Relaxed crystal structures

Bi4TeS5 (P21/m), relaxed in r2SCAN+rVV10:
{"group": "P2_1/m", "cell": {"a": 12.044, "b": 4.046, "c": 11.283, "beta": 92.6}, "sites": [["Bi", "2e", 0.5196, 0.25, 0.1871], ["Bi", "2e", 0.6547, 0.75, 0.4794], ["Te", "2e", 0.6421, 0.75, 0.0543], ["S", "2e", 0.7076, 0.25, 0.3292], ["S", "2e", 0.458, 0.75, 0.3721], ["Bi", "2e", 0.011, 0.25, 0.3282], ["Bi", "2e", 0.1447, 0.75, 0.0479], ["S", "2e", 0.1124, 0.75, 0.4436], ["S", "2e", 0.1979, 0.25, 0.2055], ["S", "2e", 0.946, 0.75, 0.1256]]}
